Relaxed structures from a DFT study of the gas-phase protolysis IrCl3 + CH3OH → Ir(CH3O)Cl2 + HCl

They can include metastable forms and fragments. Learned potentials proposed many of the starting structures.

A free molecule (1 C, 2 Cl, 3 H, 1 Ir and 1 O atoms, singlet), relaxed in ωB97X-D3(BJ):
8
pbc="F F F"
Ir 1.082 -0.75 -0.813
C -0.992 0.271 0.812
H -1.502 0.743 -0.041
H -0.308 0.99 1.286
H -1.735 -0.077 1.545
O -0.268 -0.883 0.372
Cl 0.694 -0.349 -2.925
Cl 3.029 0.055 -0.236

A free molecule (1 C, 2 Cl, 3 H, 1 Ir and 1 O atoms, triplet), relaxed in ωB97X-D3(BJ):
8
pbc="F F F"
Ir 1.416 0.062 0.788
C -1.006 -0.093 -0.585
H -1.599 -0.749 -1.242
H -0.806 0.858 -1.105
H -1.57 0.101 0.341
O 0.206 -0.794 -0.315
Cl 0.763 -0.614 2.783
Cl 2.596 1.229 -0.666

The reactants' complex (1 C, 3 Cl, 4 H, 1 Ir and 1 O atoms, triplet), relaxed in ωB97X-D3(BJ):
10
pbc="F F F"
Ir -1.505 0.156 0.414
Cl -1.585 -1.683 1.725
Cl -1.224 1.987 -0.86
Cl -3.686 0.397 0.387
C 1.524 0.048 -0.574
H 1.292 1.037 -0.982
H 2.518 0.045 -0.107
H 1.456 -0.714 -1.364
O 0.536 -0.215 0.449
H 0.676 -1.058 0.913
